Relaxed structures from a DFT study of these cases:
- the reaction BuPO3H2 → O2P(OH)Bu* + H* (by O-H scission; BuPO3H2 = butylphosphonic acid) on Cu2O(100) with 5.6 bridging OH per nm² (a model of copper's native oxide)
- the reaction OH* + BuPO3H2 → O2P(OH)Bu* + H2O (BuPO3H2 = butylphosphonic acid) on Cu2O(100) with 5.6 bridging OH per nm² (a model of copper's native oxide)
- butylphosphonic acid adsorbed on Cu2O(100) with 5.6 bridging OH per nm² (a model of copper's native oxide)

They can include metastable forms and reference structures, such as a clean host or a free molecule. Learned potentials proposed many of the starting structures, and made any amorphous part.

A slab (Cu64H16O40), relaxed in r2SCAN+rVV10 with the first 56 atoms held:
120
Lattice="11.9648 0 0 0 11.9648 0 0 0 32.5" pbc="T T F"
H 2.984 0.804 6.008
H 8.967 0.816 6.012
H 5.975 3.802 6.002
H 11.955 3.81 6.005
H 2.991 6.791 6.003
H 8.97 6.787 6
H 5.982 9.79 6.003
H 11.963 9.783 6.015
O 5.976 2.989 6.521
O 11.957 2.994 6.521
O 2.989 5.976 6.522
O 8.971 5.975 6.521
O 5.98 8.975 6.521
O 11.962 8.967 6.53
O 2.984 11.954 6.526
O 8.966 11.963 6.525
Cu 1.565 0.014 7.71
Cu 4.402 0.014 7.711
Cu 7.549 0.019 7.711
Cu 10.384 0.017 7.71
Cu 1.411 3.013 7.706
Cu 4.558 3.011 7.706
Cu 7.394 3.013 7.707
Cu 10.54 3.014 7.707
Cu 1.57 6.001 7.707
Cu 4.406 5.999 7.708
Cu 7.552 5.999 7.706
Cu 10.388 6.001 7.708
Cu 1.416 8.988 7.714
Cu 4.563 8.997 7.707
Cu 7.397 8.995 7.708
Cu 10.542 8.988 7.713
O 5.975 0.001 8.656
O 2.984 2.989 8.651
O 8.967 2.991 8.653
O 5.98 5.982 8.652
O 11.962 5.983 8.652
O 2.992 8.972 8.655
O 8.968 8.971 8.656
O 11.957 11.963 8.655
Cu 2.983 1.487 9.713
Cu 5.978 1.505 9.71
Cu 8.969 1.488 9.714
Cu 11.959 1.503 9.708
Cu 2.985 4.491 9.708
Cu 5.98 4.481 9.716
Cu 8.97 4.493 9.71
Cu 11.96 4.482 9.714
Cu 2.989 7.469 9.715
Cu 5.978 7.486 9.708
Cu 8.969 7.469 9.718
Cu 11.961 7.485 9.71
Cu 2.986 10.476 9.71
Cu 5.977 10.463 9.717
Cu 8.969 10.476 9.71
Cu 11.958 10.46 9.715
O 5.98 2.991 10.791
O 11.963 2.99 10.788
O 2.991 5.977 10.789
O 8.972 5.978 10.792
O 5.983 8.97 10.79
O 11.96 8.97 10.792
O 2.986 11.962 10.791
O 8.973 11.962 10.79
Cu 1.491 2.985 11.862
Cu 4.491 2.986 11.869
Cu 7.474 2.986 11.863
Cu 10.475 2.986 11.867
Cu 1.503 5.978 11.867
Cu 4.484 5.976 11.864
Cu 7.484 5.975 11.871
Cu 10.466 5.976 11.864
Cu 1.489 8.966 11.863
Cu 4.493 8.966 11.866
Cu 7.475 8.966 11.865
Cu 10.473 8.966 11.872
Cu 1.498 11.959 11.869
Cu 4.481 11.96 11.861
Cu 7.484 11.961 11.867
Cu 10.465 11.958 11.864
O 2.99 2.987 12.928
O 8.974 2.986 12.927
O 0.002 5.978 12.926
O 5.983 5.975 12.93
O 2.991 8.965 12.925
O 8.973 8.964 12.933
O -0.001 11.956 12.931
O 5.982 11.959 12.925
Cu 3.009 1.412 13.872
Cu 8.99 1.412 13.872
Cu 0.018 1.566 13.873
Cu 5.997 1.567 13.872
Cu 0.017 4.404 13.872
Cu 5.997 4.402 13.876
Cu 3.008 4.56 13.875
Cu 8.998 4.557 13.875
Cu 3.01 7.394 13.873
Cu 8.996 7.391 13.878
Cu 0.02 7.549 13.875
Cu 5.994 7.549 13.874
Cu 0.019 10.382 13.876
Cu 5.994 10.386 13.871
Cu 3.01 10.538 13.871
Cu 8.99 10.539 13.876
O 5.97 2.983 15.06
O 11.956 2.986 15.057
O 2.982 5.977 15.061
O 8.973 5.973 15.064
O 5.964 8.968 15.057
O 11.959 8.965 15.063
O 2.985 11.957 15.055
O 8.963 11.959 15.058
H 0.802 2.986 15.582
H 6.78 2.982 15.586
H 3.792 5.977 15.586
H 9.785 5.973 15.586
H 0.806 8.965 15.586
H 6.773 8.969 15.585
H 3.794 11.958 15.581
H 9.772 11.96 15.584

A slab (C4Cu64H27O43P), relaxed in r2SCAN+rVV10 with the first 56 atoms held:
139
Lattice="11.9648 0 0 0 11.9648 0 0 0 32.5" pbc="T T F"
H 2.984 0.804 6.008
H 8.967 0.816 6.012
H 5.975 3.802 6.002
H 11.955 3.81 6.005
H 2.991 6.791 6.003
H 8.97 6.787 6
H -0.001 9.783 6.015
H 5.982 9.79 6.003
O 5.976 2.989 6.521
O 11.957 2.994 6.521
O 2.989 5.976 6.522
O 8.971 5.975 6.521
O 5.98 8.975 6.521
O 11.962 8.967 6.53
O 2.984 11.954 6.526
O 8.966 11.963 6.525
Cu 1.565 0.014 7.71
Cu 4.402 0.014 7.711
Cu 7.549 0.019 7.712
Cu 10.384 0.017 7.71
Cu 1.411 3.013 7.706
Cu 4.558 3.011 7.706
Cu 7.394 3.013 7.707
Cu 10.54 3.014 7.707
Cu 1.57 6.001 7.706
Cu 4.406 5.999 7.708
Cu 7.552 5.999 7.706
Cu 10.388 6.001 7.708
Cu 1.416 8.988 7.714
Cu 4.563 8.997 7.706
Cu 7.397 8.995 7.708
Cu 10.542 8.988 7.713
O 5.975 0.001 8.656
O 2.984 2.988 8.651
O 8.967 2.99 8.653
O 5.98 5.982 8.652
O 11.962 5.983 8.652
O 2.992 8.972 8.655
O 8.968 8.971 8.656
O 11.957 11.963 8.655
Cu 2.983 1.487 9.714
Cu 5.978 1.505 9.71
Cu 8.969 1.488 9.714
Cu 11.958 1.503 9.708
Cu 2.985 4.491 9.708
Cu 5.98 4.481 9.716
Cu 8.97 4.493 9.71
Cu 11.96 4.482 9.714
Cu 2.989 7.469 9.715
Cu 5.978 7.486 9.708
Cu 8.969 7.469 9.718
Cu 11.961 7.485 9.71
Cu 2.986 10.476 9.71
Cu 5.977 10.464 9.718
Cu 8.969 10.476 9.71
Cu 11.958 10.46 9.715
O 0.009 2.99 10.786
O 5.976 2.99 10.793
O 2.986 5.976 10.789
O 8.956 5.977 10.79
O 0.012 8.972 10.793
O 5.999 8.971 10.789
O 2.98 11.962 10.794
O 8.967 11.962 10.789
Cu 4.479 -0.001 11.86
Cu 1.497 3 11.868
Cu 4.489 2.984 11.874
Cu 7.476 2.964 11.859
Cu 10.491 2.992 11.873
Cu 1.497 5.997 11.865
Cu 4.466 5.964 11.873
Cu 7.458 5.966 11.858
Cu 10.457 6.002 11.853
Cu 1.511 8.968 11.861
Cu 4.512 8.963 11.863
Cu 7.494 8.973 11.859
Cu 10.507 8.964 11.896
Cu 1.492 11.958 11.876
Cu 7.482 11.959 11.87
Cu 10.46 11.951 11.858
O 8.98 2.946 12.918
O 2.993 2.989 12.939
O 5.964 5.961 12.934
O 11.955 6.064 12.904
O 3.016 8.947 12.927
O 8.989 8.97 12.93
O 11.948 11.938 12.933
O 5.982 11.959 12.927
Cu 8.891 4.528 13.842
Cu 3.023 1.41 13.876
Cu 9.033 1.393 13.893
Cu 0.089 1.55 13.867
Cu 6.003 1.563 13.882
Cu 6.011 4.386 13.878
Cu 0.143 4.485 13.856
Cu 2.983 4.569 13.882
Cu 3.053 7.361 13.862
Cu 8.888 7.386 13.851
Cu 6.004 7.54 13.871
Cu 0.186 7.617 13.881
Cu 0.134 10.377 13.884
Cu 6.002 10.386 13.872
Cu 3.076 10.53 13.857
Cu 9.011 10.53 13.888
O 0.315 3.004 14.966
O 8.861 5.955 15
O 3.036 11.941 15.046
O 5.995 2.975 15.075
O 3.075 5.974 15.127
O 0.395 9.013 15.138
O 5.974 8.962 15.052
O 9.028 11.939 15.081
H 9.75 5.948 15.427
H 1.335 9.079 15.369
H 3.952 5.948 15.535
H 6.818 2.983 15.579
H 11.597 3.085 15.642
H 6.78 8.956 15.582
H 9.854 11.924 15.582
H 3.845 11.957 15.573
O 11.404 5.837 15.864
H 2.027 6.135 16.372
H 11.719 8.457 16.578
H 10.071 3.901 16.799
P 11.932 6.405 17.144
H 9.343 1.538 17.212
H 11.111 1.604 17.151
O 1.533 6.317 17.224
O 11.507 7.903 17.379
C 10.229 1.939 17.707
C 10.173 3.46 17.798
H 0.343 3.738 17.986
H 9.27 3.758 18.341
C 11.392 4.048 18.503
C 11.349 5.579 18.62
H 10.289 1.491 18.702
H 10.331 5.926 18.816
H 0.01 5.936 19.441
H 11.455 3.621 19.508

A slab (C4Cu64H27O43P), relaxed in r2SCAN+rVV10 with the first 56 atoms held:
139
Lattice="11.9648 0 0 0 11.9648 0 0 0 32.5" pbc="T T F"
H 2.984 0.804 6.008
H 8.967 0.816 6.012
H 5.975 3.802 6.002
H 11.955 3.81 6.005
H 2.991 6.791 6.003
H 8.97 6.787 6
H -0.001 9.783 6.015
H 5.982 9.79 6.003
O 5.976 2.989 6.521
O 11.957 2.994 6.521
O 2.989 5.976 6.522
O 8.971 5.975 6.521
O 5.98 8.975 6.521
O 11.962 8.967 6.53
O 2.984 11.954 6.526
O 8.966 11.963 6.525
Cu 1.565 0.014 7.71
Cu 4.402 0.014 7.711
Cu 7.549 0.019 7.712
Cu 10.384 0.017 7.71
Cu 1.411 3.013 7.706
Cu 4.558 3.011 7.706
Cu 7.394 3.013 7.707
Cu 10.54 3.014 7.707
Cu 1.57 6.001 7.706
Cu 4.406 5.999 7.708
Cu 7.552 5.999 7.706
Cu 10.388 6.001 7.708
Cu 1.416 8.988 7.714
Cu 4.563 8.997 7.706
Cu 7.397 8.995 7.708
Cu 10.542 8.988 7.713
O 5.975 0.001 8.656
O 2.984 2.988 8.651
O 8.967 2.99 8.653
O 5.98 5.982 8.652
O 11.962 5.983 8.652
O 2.992 8.972 8.655
O 8.968 8.971 8.656
O 11.957 11.963 8.655
Cu 2.983 1.487 9.714
Cu 5.978 1.505 9.71
Cu 8.969 1.488 9.714
Cu 11.958 1.503 9.708
Cu 2.985 4.491 9.708
Cu 5.98 4.481 9.716
Cu 8.97 4.493 9.71
Cu 11.96 4.482 9.714
Cu 2.989 7.469 9.715
Cu 5.978 7.486 9.708
Cu 8.969 7.469 9.718
Cu 11.961 7.485 9.71
Cu 2.986 10.476 9.71
Cu 5.977 10.464 9.718
Cu 8.969 10.476 9.71
Cu 11.958 10.46 9.715
O 5.977 2.991 10.794
O 11.956 2.989 10.786
O 2.992 5.976 10.791
O 8.983 5.978 10.793
O 5.994 8.971 10.79
O 11.948 8.97 10.789
O 2.992 11.962 10.789
O 8.967 11.962 10.791
Cu 1.492 8.951 11.838
Cu 10.459 0.015 11.865
Cu 1.485 2.999 11.853
Cu 4.485 3.004 11.869
Cu 7.474 2.989 11.864
Cu 10.476 2.986 11.873
Cu 1.522 5.973 11.897
Cu 4.485 5.988 11.869
Cu 7.494 5.983 11.866
Cu 10.477 5.96 11.864
Cu 4.502 8.953 11.861
Cu 7.472 8.973 11.879
Cu 10.46 8.971 11.867
Cu 4.489 11.943 11.861
Cu 1.511 11.955 11.88
Cu 7.477 11.963 11.867
O 11.961 0.028 12.924
O 2.976 3.036 12.923
O 8.976 2.993 12.93
O 0.006 5.944 12.937
O 5.994 6.005 12.928
O 2.989 8.903 12.888
O 8.97 8.97 12.945
O 5.984 11.953 12.934
Cu 11.91 10.402 13.837
Cu 3.168 10.488 13.838
Cu 8.938 1.422 13.878
Cu 3.117 1.462 13.855
Cu 0.074 1.579 13.897
Cu 6.005 1.574 13.865
Cu 0.058 4.386 13.903
Cu 6.044 4.428 13.865
Cu 3.069 4.592 13.893
Cu 8.996 4.56 13.884
Cu 3.123 7.342 13.875
Cu 9.013 7.395 13.886
Cu 11.926 7.532 13.855
Cu 6.05 7.586 13.868
Cu 5.984 10.371 13.881
Cu 8.964 10.551 13.879
O 3.394 0.01 14.942
O 6.004 3.008 15.041
O 11.948 8.972 14.995
O 8.868 0.004 15.058
O 0.098 2.98 15.107
O 8.986 5.977 15.071
O 6.103 8.971 15.136
O 3.263 5.955 15.159
H 4.188 5.896 15.444
H 0.891 8.989 15.374
H 6.994 8.998 15.513
H 9.648 0.008 15.628
H 0.948 2.993 15.566
H 6.809 2.993 15.573
H 9.8 5.976 15.59
H 2.763 11.91 15.669
O 2.585 9.133 15.775
H 5.107 8.694 16.368
H 1.196 10.987 16.486
H 2.554 6.557 16.614
H 11.269 0.608 16.788
H 10.755 10.88 17.022
P 3.028 8.572 17.09
O 4.584 8.407 17.179
O 2.394 7.16 17.388
C 11.371 11.689 17.427
C 0.859 11.242 17.497
H 1.487 0.103 17.854
H 0.416 9.213 18.067
C 1.057 10.033 18.408
H 10.979 11.947 18.414
C 2.517 9.559 18.494
H 3.2 10.412 18.551
H 2.689 8.953 19.387
H 0.717 10.292 19.415

A slab (C4Cu64H27O43P), relaxed in r2SCAN+rVV10 with the first 56 atoms held:
139
Lattice="11.9648 0 0 0 11.9648 0 0 0 32.5" pbc="T T F"
H 2.984 0.804 6.008
H 8.967 0.816 6.012
H 5.975 3.802 6.002
H 11.955 3.81 6.005
H 2.991 6.791 6.003
H 8.97 6.787 6
H -0.001 9.783 6.015
H 5.982 9.79 6.003
O 5.976 2.989 6.521
O 11.957 2.994 6.521
O 2.989 5.976 6.522
O 8.971 5.975 6.521
O 5.98 8.975 6.521
O 11.962 8.967 6.53
O 2.984 11.954 6.526
O 8.966 11.963 6.525
Cu 1.565 0.014 7.71
Cu 4.402 0.014 7.711
Cu 7.549 0.019 7.712
Cu 10.384 0.017 7.71
Cu 1.411 3.013 7.706
Cu 4.558 3.011 7.706
Cu 7.394 3.013 7.707
Cu 10.54 3.014 7.707
Cu 1.57 6.001 7.706
Cu 4.406 5.999 7.708
Cu 7.552 5.999 7.706
Cu 10.388 6.001 7.708
Cu 1.416 8.988 7.714
Cu 4.563 8.997 7.706
Cu 7.397 8.995 7.708
Cu 10.542 8.988 7.713
O 5.975 0.001 8.656
O 2.984 2.988 8.651
O 8.967 2.99 8.653
O 5.98 5.982 8.652
O 11.962 5.983 8.652
O 2.992 8.972 8.655
O 8.968 8.971 8.656
O 11.957 11.963 8.655
Cu 2.983 1.487 9.714
Cu 5.978 1.505 9.71
Cu 8.969 1.488 9.714
Cu 11.958 1.503 9.708
Cu 2.985 4.491 9.708
Cu 5.98 4.481 9.716
Cu 8.97 4.493 9.71
Cu 11.96 4.482 9.714
Cu 2.989 7.469 9.715
Cu 5.978 7.486 9.708
Cu 8.969 7.469 9.718
Cu 11.961 7.485 9.71
Cu 2.986 10.476 9.71
Cu 5.977 10.464 9.718
Cu 8.969 10.476 9.71
Cu 11.958 10.46 9.715
O 5.966 2.99 10.787
O 11.959 2.989 10.791
O 2.958 5.976 10.786
O 8.982 5.977 10.792
O 0.007 8.97 10.791
O 6.017 8.973 10.793
O 2.988 11.962 10.789
O 8.963 11.962 10.794
Cu 4.467 6.022 11.836
Cu 1.512 8.983 11.847
Cu 10.465 0.001 11.856
Cu 1.487 2.972 11.865
Cu 4.483 2.998 11.873
Cu 7.456 3.01 11.862
Cu 10.468 2.988 11.865
Cu 1.465 5.96 11.861
Cu 7.485 6.009 11.855
Cu 10.455 5.962 11.886
Cu 7.501 8.944 11.89
Cu 4.547 8.962 11.897
Cu 10.495 8.951 11.878
Cu 4.479 11.936 11.86
Cu 7.473 11.939 11.874
Cu 1.502 11.963 11.868
O 0 0.004 12.924
O 2.985 2.958 12.933
O 8.963 3.007 12.919
O 5.971 6.09 12.873
O 3.013 8.977 12.909
O 5.968 11.905 12.935
O 11.946 5.948 12.954
O 9.013 8.923 12.959
Cu 6.03 1.539 13.835
Cu 6.014 4.495 13.813
Cu 2.835 7.397 13.827
Cu 9.082 10.535 13.845
Cu 3.018 1.384 13.876
Cu 9.007 1.426 13.853
Cu 0 1.565 13.892
Cu 0.011 4.375 13.905
Cu 2.88 4.542 13.854
Cu 8.993 4.574 13.88
Cu 9.026 7.327 13.891
Cu 0.014 7.536 13.878
Cu 6.217 7.622 13.918
Cu 0.004 10.393 13.866
Cu 6.154 10.356 13.907
Cu 3.03 10.525 13.885
O 6.008 3.012 14.937
O 2.82 5.977 15.003
O 11.935 8.97 15.049
O 9.037 11.96 15.025
O 11.914 2.965 15.099
O 3.015 11.935 15.072
O 9.069 5.94 15.172
O 6.534 9.031 15.175
H 7.495 9.134 15.275
H 3.728 6.029 15.38
H 9.852 0.02 15.542
H 6.772 3.034 15.526
H 0.747 2.957 15.645
H 9.955 5.931 15.561
O 5.423 6.231 15.628
H 0.775 8.97 15.582
H 3.833 11.953 15.584
H 7.996 5.649 16.387
H 2.683 2.417 16.502
H 4.499 4.047 16.642
H 6.258 8.348 16.692
P 6.003 6.256 17.011
O 7.342 5.443 17.12
O 6.262 7.737 17.48
C 2.581 2.428 17.594
C 4.447 4.113 17.733
H 1.544 2.198 17.847
H 2.356 4.56 17.787
H 3.201 1.612 17.973
H 5.147 3.361 18.109
C 3.023 3.772 18.156
C 4.896 5.51 18.192
H 4.037 6.19 18.229
H 2.939 3.774 19.248
H 5.344 5.506 19.188

A slab (C4Cu64H27O43P), relaxed in r2SCAN+rVV10 with the first 56 atoms held:
139
Lattice="11.9648 0 0 0 11.9648 0 0 0 32.5" pbc="T T F"
H 2.984 0.804 6.008
H 8.967 0.816 6.012
H 5.975 3.802 6.002
H 11.955 3.81 6.005
H 2.991 6.791 6.003
H 8.97 6.787 6
H -0.001 9.783 6.015
H 5.982 9.79 6.003
O 5.976 2.989 6.521
O 11.957 2.994 6.521
O 2.989 5.976 6.522
O 8.971 5.975 6.521
O 5.98 8.975 6.521
O 11.962 8.967 6.53
O 2.984 11.954 6.526
O 8.966 11.963 6.525
Cu 1.565 0.014 7.71
Cu 4.402 0.014 7.711
Cu 7.549 0.019 7.712
Cu 10.384 0.017 7.71
Cu 1.411 3.013 7.706
Cu 4.558 3.011 7.706
Cu 7.394 3.013 7.707
Cu 10.54 3.014 7.707
Cu 1.57 6.001 7.706
Cu 4.406 5.999 7.708
Cu 7.552 5.999 7.706
Cu 10.388 6.001 7.708
Cu 1.416 8.988 7.714
Cu 4.563 8.997 7.706
Cu 7.397 8.995 7.708
Cu 10.542 8.988 7.713
O 5.975 0.001 8.656
O 2.984 2.988 8.651
O 8.967 2.99 8.653
O 5.98 5.982 8.652
O 11.962 5.983 8.652
O 2.992 8.972 8.655
O 8.968 8.971 8.656
O 11.957 11.963 8.655
Cu 2.983 1.487 9.714
Cu 5.978 1.505 9.71
Cu 8.969 1.488 9.714
Cu 11.958 1.503 9.708
Cu 2.985 4.491 9.708
Cu 5.98 4.481 9.716
Cu 8.97 4.493 9.71
Cu 11.96 4.482 9.714
Cu 2.989 7.469 9.715
Cu 5.978 7.486 9.708
Cu 8.969 7.469 9.718
Cu 11.961 7.485 9.71
Cu 2.986 10.476 9.71
Cu 5.977 10.464 9.718
Cu 8.969 10.476 9.71
Cu 11.958 10.46 9.715
O 0.009 2.989 10.789
O 5.978 2.99 10.789
O 2.989 5.977 10.787
O 8.954 5.977 10.794
O 0.004 8.97 10.79
O 6.016 8.972 10.789
O 2.978 11.962 10.788
O 8.952 11.962 10.795
Cu 1.485 5.97 11.847
Cu 1.512 8.973 11.843
Cu 1.488 -0.001 11.862
Cu 10.455 0.005 11.856
Cu 1.506 2.98 11.861
Cu 4.505 2.996 11.887
Cu 7.465 3.001 11.871
Cu 10.482 2.985 11.862
Cu 4.483 5.992 11.863
Cu 7.472 5.982 11.883
Cu 10.447 5.97 11.86
Cu 4.546 8.957 11.887
Cu 7.5 8.959 11.877
Cu 10.487 8.966 11.872
Cu 4.466 11.954 11.864
Cu 7.461 11.956 11.877
O 11.954 0.007 12.925
O 3.001 2.972 12.936
O 8.979 2.997 12.918
O 5.971 6.02 12.93
O 11.949 5.968 12.915
O 3.018 8.968 12.899
O 5.954 11.936 12.938
O 9.001 8.956 12.951
Cu 2.876 7.4 13.838
Cu 2.963 1.396 13.872
Cu 9.019 1.423 13.864
Cu 6.071 1.545 13.878
Cu 0.027 1.578 13.879
Cu 0.03 4.397 13.869
Cu 6.062 4.45 13.907
Cu 2.897 4.556 13.858
Cu 9.029 4.572 13.863
Cu 9.053 7.355 13.865
Cu 0.021 7.545 13.856
Cu 6.194 7.577 13.913
Cu 0.008 10.392 13.863
Cu 6.123 10.374 13.888
Cu 2.98 10.518 13.868
Cu 9.076 10.554 13.859
O 9.042 0.004 15.049
O 6.127 2.973 15.038
O 2.83 5.988 15.009
O 11.942 8.966 15.041
O 2.892 11.931 15.044
O 0.006 2.992 15.073
O 9.134 5.96 15.125
O 6.473 9.011 15.123
H 7.431 9.104 15.252
H 3.714 6.012 15.443
H 6.96 2.975 15.527
H 10.023 5.954 15.506
H 9.859 0.022 15.564
H 0.825 3.004 15.585
H 0.783 8.963 15.573
H 3.658 11.954 15.629
O 5.406 6.068 15.792
H 8.091 5.799 16.359
H 4.111 3.965 16.503
H 6.152 8.372 16.65
H 2.874 1.815 16.886
H 4.619 1.623 17.086
P 6.077 6.278 17.115
O 7.517 5.653 17.167
C 3.729 2.106 17.501
C 3.918 3.615 17.52
O 6.164 7.812 17.473
H 2.997 4.106 17.856
H 5.993 3.553 18.097
C 5.067 4.03 18.433
H 3.566 1.708 18.507
C 5.269 5.546 18.53
H 4.312 6.062 18.653
H 4.875 3.646 19.441
H 5.887 5.809 19.393

A slab (C4Cu64H27O43P), relaxed in r2SCAN+rVV10 with the first 56 atoms held:
139
Lattice="11.9648 0 0 0 11.9648 0 0 0 32.5" pbc="T T F"
H 2.984 0.804 6.008
H 8.967 0.816 6.012
H 5.975 3.802 6.002
H 11.955 3.81 6.005
H 2.991 6.791 6.003
H 8.97 6.787 6
H -0.001 9.783 6.015
H 5.982 9.79 6.003
O 5.976 2.989 6.521
O 11.957 2.994 6.521
O 2.989 5.976 6.522
O 8.971 5.975 6.521
O 5.98 8.975 6.521
O 11.962 8.967 6.53
O 2.984 11.954 6.526
O 8.966 11.963 6.525
Cu 1.565 0.014 7.71
Cu 4.402 0.014 7.711
Cu 7.549 0.019 7.712
Cu 10.384 0.017 7.71
Cu 1.411 3.013 7.706
Cu 4.558 3.011 7.706
Cu 7.394 3.013 7.707
Cu 10.54 3.014 7.707
Cu 1.57 6.001 7.706
Cu 4.406 5.999 7.708
Cu 7.552 5.999 7.706
Cu 10.388 6.001 7.708
Cu 1.416 8.988 7.714
Cu 4.563 8.997 7.706
Cu 7.397 8.995 7.708
Cu 10.542 8.988 7.713
O 5.975 0.001 8.656
O 2.984 2.988 8.651
O 8.967 2.99 8.653
O 5.98 5.982 8.652
O 11.962 5.983 8.652
O 2.992 8.972 8.655
O 8.968 8.971 8.656
O 11.957 11.963 8.655
Cu 2.983 1.487 9.714
Cu 5.978 1.505 9.71
Cu 8.969 1.488 9.714
Cu 11.958 1.503 9.708
Cu 2.985 4.491 9.708
Cu 5.98 4.481 9.716
Cu 8.97 4.493 9.71
Cu 11.96 4.482 9.714
Cu 2.989 7.469 9.715
Cu 5.978 7.486 9.708
Cu 8.969 7.469 9.718
Cu 11.961 7.485 9.71
Cu 2.986 10.476 9.71
Cu 5.977 10.464 9.718
Cu 8.969 10.476 9.71
Cu 11.958 10.46 9.715
O 5.979 2.99 10.793
O 11.95 2.989 10.788
O 3.007 5.977 10.79
O 8.964 5.978 10.793
O 6.012 8.971 10.791
O 11.945 8.97 10.787
O 2.988 11.963 10.787
O 8.958 11.962 10.793
Cu 1.503 8.948 11.819
Cu 1.507 0.001 11.878
Cu 10.456 0.017 11.859
Cu 1.482 3.01 11.852
Cu 4.487 3.016 11.866
Cu 7.471 2.978 11.867
Cu 10.466 2.977 11.872
Cu 10.466 5.943 11.852
Cu 1.534 5.965 11.891
Cu 4.483 6 11.891
Cu 7.484 5.981 11.88
Cu 4.516 8.958 11.855
Cu 7.487 8.973 11.883
Cu 10.459 8.972 11.867
Cu 4.47 11.935 11.879
Cu 7.475 11.953 11.878
O 11.957 0.043 12.919
O 8.968 2.968 12.937
O 2.979 3.066 12.916
O 0.003 5.902 12.909
O 3 8.921 12.867
O 5.977 11.932 12.942
O 5.993 6 12.954
O 8.977 8.978 12.958
Cu 3.042 1.481 13.837
Cu 0.004 7.495 13.811
Cu -0.001 10.406 13.812
Cu 3.053 10.52 13.831
Cu 8.993 1.404 13.899
Cu 0.046 1.588 13.905
Cu 6.005 1.555 13.865
Cu 0.05 4.368 13.911
Cu 6.042 4.41 13.871
Cu 8.999 4.542 13.879
Cu 3.065 4.613 13.905
Cu 3.129 7.363 13.891
Cu 9.024 7.391 13.88
Cu 6.059 7.584 13.888
Cu 6.014 10.357 13.892
Cu 9.02 10.552 13.903
O 0.069 8.946 14.928
O 3.071 0.039 14.979
O 6.015 2.982 15.044
O 0.058 2.977 15.127
O 8.999 5.966 15.057
O 8.975 11.961 15.096
O 3.279 5.962 15.182
O 6.152 8.97 15.157
H 0.98 8.958 15.292
H 4.211 5.889 15.437
H 3.905 0.045 15.466
H 7.057 8.992 15.501
H 9.781 0.006 15.629
H 0.896 2.969 15.608
H 6.833 2.969 15.558
H 9.814 5.961 15.575
O 2.744 8.997 15.636
H 5.186 8.772 16.444
H 2.634 6.609 16.71
H 1.279 10.826 16.7
H 11.497 0.601 16.962
P 3.092 8.648 17.051
O 4.645 8.602 17.273
O 2.506 7.243 17.462
H 0.35 9.603 17.546
C 1.086 10.401 17.69
H 10.461 11.35 17.739
C 11.227 0.145 17.922
C 2.398 9.813 18.224
H 3.141 10.604 18.36
H 10.783 0.925 18.542
C 0.492 11.488 18.575
H 1.245 0.299 18.753
H 2.268 9.318 19.19
H 0.229 11.078 19.556
